Relaxed structures from a DFT study of interstitial O near the interface of amorphous Al2O3 on amorphous InGaZn4O7

They can include metastable forms and reference structures, such as a clean host or a free molecule. Learned potentials proposed many of the starting structures, and made any amorphous part.

A periodic cell (Al104Ga22In22O311Zn88, charge -2), relaxed in HSE06:
547
Lattice="11 11 0 -11 11 0 0 0 25.5228" pbc="T T T"
Zn 3.574 4.384 0.034
Al -7.383 12.335 0.038
Al 3.607 12.35 0.011
Zn 3.545 15.394 0.009
Zn 0.559 12.362 0.147
Zn 0.536 1.302 0.16
O -2.434 7.756 0.168
O -5.475 14.9 0.167
O 5.495 14.867 0.162
O -2.482 18.761 0.164
Al -0.308 4.575 0.322
Zn 2.256 6.952 0.331
Al -0.324 15.592 0.316
Zn -0.531 18.907 0.271
Zn -0.476 7.898 0.427
Zn -5.915 8.632 0.364
Zn 5.086 8.635 0.371
Zn 2.201 18.005 0.406
Ga -4.35 11.497 0.488
Ga 6.627 11.496 0.503
O -3.989 9.729 0.564
O 6.957 9.723 0.585
In -3.418 5.824 0.661
In -3.449 16.825 0.66
O 3.191 8.832 0.761
O -7.793 8.852 0.768
O 2.993 5.606 1.42
O -4.983 7.199 1.414
O 5.998 7.195 1.426
Zn -2.38 13.294 1.406
Zn 8.617 13.28 1.421
O 3 16.606 1.405
O -7.035 12.855 1.694
O 3.949 12.85 1.675
O -0.569 1.542 1.823
O -0.559 12.55 1.799
O -3.232 3.975 2.053
O -0.132 4.472 2.106
O 0.862 7.594 2.095
In -3.249 8.45 2.1
In 7.748 8.452 2.1
O -4.122 12.352 2.097
O 6.862 12.355 2.112
O -3.227 14.974 2.056
O -0.129 15.466 2.1
O 0.91 18.589 2.094
In -5.276 14.187 2.259
In 5.713 14.188 2.254
Zn 4.454 6.515 2.38
Zn 4.462 17.51 2.362
O -2.344 6.581 2.548
O -2.351 17.585 2.541
Zn 1.359 5.698 2.562
Zn -8.625 8.913 2.611
Zn 2.367 8.884 2.595
Zn 1.37 16.685 2.562
Zn -0.283 10.89 2.759
Zn 10.745 10.886 2.809
O -1.455 9.351 2.929
O -1.465 20.364 2.936
O -9.308 10.69 3.02
O 1.684 10.674 3.028
Ga 3.063 11.953 3.038
Zn 0.335 2.785 3.143
Ga -7.939 11.956 3.053
Zn 0.338 13.781 3.135
O 4.856 4.862 3.301
O 4.871 15.863 3.298
Zn -0.509 7.691 3.539
Zn -0.503 18.69 3.494
In -2.06 4.815 3.629
O -7.184 7.913 3.601
O 3.792 7.911 3.619
O -4.027 9.585 3.623
O 6.953 9.576 3.628
In -2.057 15.82 3.622
O 2.179 2.448 3.789
O 2.181 13.437 3.78
O -6.591 11.019 3.854
O 4.398 11.008 3.85
Zn -4.688 11.649 3.862
Zn 6.307 11.633 3.862
O -5.417 13.545 4.348
O 1.952 5.465 4.44
Zn -5.688 8.922 4.426
Zn 5.299 8.916 4.448
O 5.545 13.533 4.358
O 1.976 16.449 4.431
In 3.426 3.856 4.634
Ga -2.347 10.008 4.578
Ga 8.636 9.996 4.58
In 3.443 14.84 4.641
O -0.783 3.4 4.675
O -0.792 14.372 4.667
Zn -5.229 5.693 4.819
O -0.712 11.155 4.754
O 10.264 11.153 4.787
Zn -5.25 16.69 4.825
O 0.924 8.379 4.866
O 0.908 19.365 4.85
O -1.043 6.304 5.018
O -1.025 17.276 4.985
Zn 2.601 18.323 5.038
Zn 2.608 7.311 5.079
Zn 1.043 10.33 5.128
O -3.409 4.994 5.278
Zn -10.043 10.294 5.311
O -3.42 16.01 5.264
O -3.304 11.426 5.351
O 7.671 11.404 5.367
O -4.642 7.345 5.54
O 6.323 7.346 5.549
In 0.382 4.83 5.736
Zn 4.271 11.447 5.742
In 0.394 15.805 5.703
O -2.089 19.59 5.733
O -2.068 8.626 5.763
Zn -6.751 11.409 5.754
Ga -2.87 6.855 5.898
Zn -1.569 12.539 5.923
Ga -2.899 17.841 5.888
Zn 9.422 12.519 5.958
O -6.367 15.622 6.079
O 4.66 15.62 6.076
O -5.837 9.729 6.178
O 5.114 9.728 6.205
O -8.595 11.206 6.236
O 2.409 11.194 6.199
In -4.549 14.201 6.183
In 6.458 14.199 6.183
In -0.256 7.946 6.595
O 1.827 14.549 6.625
In -0.283 18.895 6.57
O 1.8 3.591 6.676
O 3.246 7.725 6.847
O -7.747 7.754 6.798
Zn -4.34 10.814 6.92
Zn 6.657 10.774 6.941
O -5.624 12.447 7.004
O 5.39 12.44 7.023
Zn 1.52 12.634 7.03
Zn 1.539 1.662 7.052
O -2.793 13.462 7.146
Zn -5.689 8.129 7.218
Zn 5.333 8.124 7.246
O 8.2 13.448 7.157
O 0.553 6.163 7.416
O 0.564 17.133 7.372
O 0.651 20.521 7.393
O 0.748 9.428 7.545
Zn -8.31 9.546 7.534
Zn 2.759 9.578 7.462
O -0.288 1.484 7.607
O -0.296 12.432 7.58
O -2.273 6.915 7.724
O -2.267 17.879 7.692
Zn 4.678 5.112 7.963
Zn 4.713 16.107 7.958
Zn 2.318 6.8 8.242
O -4.749 15.041 8.176
O 6.283 15.046 8.187
Zn 2.358 17.736 8.15
Ga 1.974 3.844 8.533
O 5.588 6.746 8.541
O -5.398 6.763 8.53
O 6.83 9.609 8.473
O -4.219 9.677 8.472
Ga 1.969 14.827 8.484
Zn -1.272 2.868 8.573
Zn -6.744 12.194 8.579
Zn 4.264 12.178 8.589
Zn -1.278 13.842 8.556
Zn 0.04 10.819 8.661
Zn 0.035 21.84 8.67
Zn -3.672 5.64 8.827
Zn -3.967 13.396 8.818
Zn 7.028 13.38 8.82
O -7.161 10.317 8.912
O 3.858 10.296 8.913
O -8.435 13.129 8.884
O 2.581 13.126 8.886
Zn -3.71 16.624 8.863
Zn -0.79 16.7 8.894
Zn -0.738 5.733 8.97
O 3.118 16.122 9.039
O 3.112 5.139 9.104
In -2.667 8.528 9.141
In 8.423 8.469 9.183
O 0.351 14.974 9.302
O 0.408 4.026 9.443
O -2.196 4.478 9.356
O -2.235 15.464 9.371
O 2.191 18.934 9.589
O -1.493 10.133 9.722
O 9.517 10.151 9.717
O 2.375 7.737 9.872
O -5.29 12.434 9.924
O 5.714 12.415 9.937
Zn 5.757 10.22 10.101
Zn -5.313 10.251 10.105
O -2.418 13.048 10.097
O 8.592 13.06 10.113
O -0.666 18.201 10.119
O -0.54 7.145 10.273
O -9.843 10.994 10.281
O 1.197 10.968 10.254
O -3.455 7.098 10.411
Zn -5.457 7.261 10.405
Zn 5.535 7.274 10.405
O -3.476 18.077 10.424
In -8.17 9.624 10.683
In 2.869 9.618 10.686
Ga -2.447 11.378 10.843
Ga 8.584 11.377 10.837
Ga 1.03 18.293 10.85
In -8.847 12.715 10.98
In 2.182 12.695 10.97
Ga -2.557 3.704 11.133
Ga 1.096 7.281 11.076
Ga -2.561 14.694 11.146
Zn 3.47 5.137 11.242
O -6.276 8.813 11.213
O 4.776 8.85 11.232
Zn 3.451 16.122 11.243
Zn 0.381 15.379 11.304
Zn 0.407 4.421 11.421
Zn -0.194 10.001 11.415
O -3.837 10.39 11.39
O 7.195 10.408 11.408
Ga -5.593 13.521 11.368
Ga 5.434 13.479 11.403
O -7.3 14.215 11.429
O -4.385 14.931 11.354
O 6.625 14.909 11.369
O 3.738 14.201 11.509
Zn -0.206 20.951 11.459
O 1.666 16.76 11.639
Zn -2.015 6.985 11.737
O -7.444 11.351 11.718
O 3.517 11.322 11.804
Zn -2.028 17.916 11.751
O -1.399 4.976 11.864
O -1.377 15.95 11.884
O -6.055 6.147 11.965
O 4.951 6.153 11.964
O 1.221 19.74 11.966
O 0.703 2.656 12.144
O 1.711 5.793 12.068
O 1.208 8.829 12.052
O 0.73 13.641 12.085
O -1.217 11.422 12.189
O 9.78 11.405 12.223
O -1.531 19.633 12.603
O -1.59 8.66 12.677
Zn -4.522 5.309 12.798
Zn -4.513 16.312 12.797
O -2.52 2.679 12.927
O -2.55 13.615 12.879
Zn -6.267 7.877 12.987
Zn 4.759 7.876 12.981
Ga -0.816 1.967 13.121
Zn -3.244 9.618 13.065
Zn 7.838 9.612 13.058
O 5.657 12.634 13.133
O -5.361 12.707 13.116
Ga -0.798 12.981 13.121
Al -6.854 11.604 13.331
Al 4.133 11.571 13.41
O -3.015 6.263 13.639
O -2.967 17.233 13.597
Zn 0.032 8.597 13.71
Zn 0.069 19.494 13.727
Zn -1.329 5.36 13.827
O 3.043 7.568 13.899
Zn -1.21 16.357 13.914
O 3.047 18.603 13.978
Al 2.049 6.104 14.065
O -4.665 8.367 14.1
O 6.352 8.37 14.078
O -7.86 12.714 14.127
Ga 7.121 13.407 14.14
Ga -3.868 13.45 14.135
Zn 1.549 13.74 14.087
Zn -6.665 14.27 14.113
Zn 4.291 14.328 14.055
Zn 1.544 2.766 14.153
O 2.768 4.474 14.249
O -6.711 10.082 14.225
O 3.181 12.744 14.195
O 0.277 6.714 14.293
O -0.418 14.631 14.284
O 2.694 15.513 14.313
O -0.372 3.879 14.404
O 4.231 10.039 14.351
O 0.228 12.217 14.402
O -4.777 15.1 14.386
O 6.167 15.063 14.355
O 0.366 17.661 14.396
O 0.104 1.404 14.537
O -9.716 9.844 14.543
Al 2.127 17.197 14.467
O -3.793 10.682 14.638
O 7.238 10.664 14.625
Al -8.14 9.133 14.864
O 1.247 9.642 14.853
Al -3.399 18.364 14.914
Al -3.471 7.35 14.995
Al 2.871 8.959 14.959
Al -5.237 9.796 15.267
Al 5.807 9.794 15.253
Al -10.617 11.027 15.517
Al 0.362 11.003 15.574
O -1.924 18.992 15.592
O -3.197 12.939 15.806
O 7.804 12.885 15.789
O -2.013 7.849 15.872
O 1.913 6.051 16.038
O -1.302 10.451 15.982
O 9.755 10.466 15.974
Al -2.896 11.218 16.026
Al 8.165 11.169 16.014
Al -0.27 14.661 16.021
Al -0.198 3.795 16.12
O 4.413 5.669 16.058
Al 0.269 6.72 16.11
O -6.459 14.187 16.138
Al 5.906 15.775 16.072
Al -4.978 15.876 16.083
O 4.305 16.627 16.084
Al 3.039 4.407 16.169
O -4.284 6.397 16.2
O 4.569 14.207 16.166
Al 2.987 15.31 16.24
O -4.146 17.491 16.22
O 1.531 3.285 16.277
O 1.485 14.229 16.284
O -0.96 16.274 16.255
O 1.877 17.044 16.279
Al 0.16 17.711 16.354
O -7.668 8.822 16.491
O -0.827 5.45 16.649
O 3.175 8.452 16.604
O -5.654 11.177 16.563
O 5.322 11.191 16.563
O -4.625 8.902 16.695
O 6.316 8.932 16.71
O 0.592 19.492 16.722
Al -1.162 19.903 16.89
O -3.57 4.176 16.971
Al -1.295 8.979 16.975
O -9.96 11.537 16.983
O -3.505 15.299 17.021
O 0.322 8.224 17.076
O 0.917 11.523 17.078
Al -6.15 12.782 17.135
O -1.147 2.926 17.25
Al 4.839 12.779 17.155
O -1.101 13.832 17.267
Al 3.47 6.494 17.395
Al 1.659 2.004 17.525
Al 7.981 13.527 17.528
Al -3.013 13.668 17.54
Al 3.489 17.302 17.543
Al -2.376 5.325 17.585
Al 1.589 12.99 17.582
Al -2.259 16.597 17.595
O 7.73 11.01 17.744
Al 2.074 19.795 17.68
Al -4.596 7.43 17.772
Al 6.378 7.487 17.806
Al 1.917 8.681 17.84
O -3.283 10.993 17.759
O -0.949 18.039 17.842
O 3.087 4.72 17.953
Al -4.936 10.22 17.974
Al 6.083 10.267 17.976
O -7.689 12.543 17.99
O 3.273 12.542 17.973
O 3.098 15.598 18.042
O -4.826 13.398 18.194
O 6.178 13.374 18.212
O 4.954 6.621 18.447
O -5.959 6.491 18.464
O -3.217 6.565 18.54
O 2.365 7.197 18.616
O 2.487 18.31 18.562
O -1.405 20.464 18.59
O -1.514 9.454 18.68
O -3.391 17.555 18.663
O 1.097 2.928 18.924
O -8.82 10.039 18.882
O 2.222 10.044 18.869
O 1.091 13.913 18.995
Al -0.788 3.043 19.113
O -1.817 4.557 19.144
O -5.039 8.787 19.067
O 5.956 8.859 19.086
O -2.235 12.933 19.099
O 8.826 12.856 19.067
Al -0.807 14.093 19.117
O -1.796 15.615 19.111
Al -2.086 11.166 19.231
O -5.923 11.114 19.327
Al 9 11.067 19.261
O 5.101 11.181 19.329
Al -7.701 11.33 19.281
Al 3.337 11.348 19.279
Al -0.849 18.968 19.375
Al 2.509 4.175 19.494
Al 2.511 15.125 19.622
Al -5.284 14.095 19.728
Al 5.768 14.083 19.746
O 1.139 16.339 20.035
O -4.53 4.677 20.095
O 1.134 5.282 20.078
Al -5.789 5.912 20.115
Al 5.185 5.941 20.057
Al -1.007 8.527 20.072
O -7.074 14.098 20.128
O -4.592 15.67 20.098
O 0.702 19.319 20.111
Al -2.82 5.625 20.159
O 0.717 8.422 20.172
O 3.978 14.06 20.174
Al -2.874 16.623 20.178
Al 2.024 6.954 20.332
O -0.327 11.278 20.274
O 10.673 11.282 20.281
Al 2.033 18.01 20.289
Al -9.928 10.084 20.42
Al 1.172 10.156 20.44
O -1.704 7.024 20.461
O -1.715 18.006 20.466
O 3.565 5.577 20.638
Al -5.954 8.632 20.569
Al 5.031 8.638 20.567
O -3.244 10.817 20.566
O 7.782 10.787 20.57
O 3.581 16.556 20.637
Al -4.903 11.335 20.847
O -8.593 11.414 20.797
O 2.45 11.418 20.811
Al 6.142 11.318 20.858
O -0.464 3.026 20.955
O -7.673 8.318 20.972
O 3.302 8.326 20.976
O -0.503 14.072 20.96
O -5.109 13.052 21.145
O -5.132 7.151 21.202
O 5.834 7.16 21.187
O 5.973 13.05 21.168
Al 0.571 4.355 21.431
Al 0.503 15.449 21.398
O 5.281 9.989 21.65
Al -0.257 1.426 21.676
O -1.487 9.199 21.658
O -5.685 9.973 21.662
Al -0.262 12.466 21.662
O -1.429 20.226 21.757
Al -6.748 13.617 21.855
Al 4.357 13.587 21.88
O -2.617 5.548 22.026
O 2.119 14.817 21.978
O -2.676 16.606 22.026
O 2.18 3.751 22.056
O 1.832 6.627 22.137
O 1.832 17.652 22.12
Al -1.937 18.47 22.123
Al -1.977 7.298 22.191
Al -2.591 10.509 22.234
Al 8.43 10.471 22.245
O -10.01 10.024 22.353
O 0.941 10.085 22.377
Al 3.284 5.327 22.503
O -1.762 12.143 22.531
O 9.238 12.14 22.547
Al 3.259 16.338 22.488
Al -8.656 11.293 22.56
Al 2.346 11.322 22.592
Al -8.033 8.063 22.74
Al 2.982 8.055 22.741
O -7.044 12.13 22.771
O 3.969 12.136 22.792
O -6.296 15.066 22.829
O 4.706 15.063 22.832
O 1.064 1.593 22.95
O 1.071 12.635 22.915
O -0.217 4.813 22.966
O -3.367 7.918 23.023
O 7.621 7.976 22.993
O -4.158 11.332 23.004
O 6.828 11.314 22.997
O -0.245 15.866 22.955
Al -5.03 7.213 23.092
Al 5.987 7.216 23.061
O -6.792 6.815 23.151
O 4.214 6.816 23.161
Al -2.046 4.575 23.338
O -0.564 7.491 23.264
Al -2.077 15.669 23.333
O -0.581 18.5 23.331
Al -0.414 20.332 23.327
Al -0.391 9.307 23.367
Al -5.932 10.564 23.38
Al 5.07 10.552 23.38
O -3.446 14.405 23.399
O 7.549 14.377 23.405
O -7.726 9.83 23.483
O 3.252 9.838 23.477
Al -3.103 12.686 23.539
Al 0.815 6.349 23.645
Al 7.891 12.647 23.551
Al 0.815 17.372 23.643
Al 1.626 14.285 23.723
Al 1.649 3.245 23.773
O -2.038 9.948 23.896
O 8.937 9.996 23.978
Al -4.96 15.227 23.995
Al 6.039 15.211 24.014
O 2.28 5.086 24.09
O -5.241 8.861 24.088
O 5.734 8.865 24.085
O 2.263 16.079 24.057
O -4.471 5.872 24.224
O 1.933 7.863 24.205
O -4.468 16.887 24.21
O 1.949 18.854 24.226
Al -3.3 8.887 24.55
Al 7.674 8.907 24.544
O 2.98 13.734 24.742
O -7.98 13.728 24.766
Al -8.879 9.567 24.984
Al 2.113 9.563 24.986
O 0.392 3.149 25.093
O -1.922 4.739 25.118
O 0.294 9.524 25.08
O -5.951 11.406 25.08
O 5.036 11.408 25.078
O 0.369 14.178 25.056
O -1.938 15.769 25.122
O 0.303 20.556 25.054
O -2.987 12.484 25.261
O 7.982 12.49 25.279
O 0.346 6.146 25.415
O 0.349 17.152 25.421
O -8.822 11.312 25.494
O 2.164 11.318 25.47
